Relaxed surfaces of Ag2CdSnTe4 (I-42m)

Miller indices refer to the conventional cell with roughly a = 6.5 Å, c = 13.1 Å. A slab's termination, or an adsorbate's site, needn't be the most stable one. Unless it was free, the lattice is the bulk crystal's, which may come from another functional.

A (001) slab with CO added as an adsorbate (4 Ag, 1 C, 2 Cd, 1 O, 2 Sn and 8 Te atoms), relaxed in RPBE with the first 11 atoms held:
18
Lattice="6.6232 0 0 0 6.6232 0 0 0 27.7302" pbc="T T F"
Ag 0 3.312 7.238
Te 1.933 1.52 7.551
Te 4.69 5.103 7.551
Cd 0 0 9.217
Sn 3.312 3.312 9.31
Te 4.987 1.728 10.994
Te 1.636 4.895 10.994
Ag 3.312 0 12.48
Ag 0 3.312 12.75
Te 1.676 1.583 14.236
Te 4.947 5.04 14.236
Sn 6.619 0.001 15.908
Cd 3.311 3.322 15.997
Te 5.217 1.775 17.651
Te 1.426 4.874 17.653
Ag 3.212 0.137 18.499
C 3.129 0.216 20.776
O 3.588 6.276 21.662

A (001) slab (4 Ag, 2 Cd, 2 Sn and 8 Te atoms), relaxed in RPBE with the first 11 atoms held:
16
Lattice="6.6232 0 0 0 6.6232 0 0 0 27.7302" pbc="T T F"
Ag 0 3.312 7.238
Te 1.933 1.52 7.551
Te 4.69 5.103 7.551
Cd 0 0 9.217
Sn 3.312 3.312 9.31
Te 4.987 1.728 10.994
Te 1.636 4.895 10.994
Ag 3.312 0 12.48
Ag 0 3.312 12.75
Te 1.676 1.583 14.236
Te 4.947 5.04 14.236
Sn 0.012 6.61 15.909
Cd 3.332 3.289 16.004
Te 5.256 1.764 17.675
Te 1.395 4.806 17.655
Ag 3.33 6.591 17.968
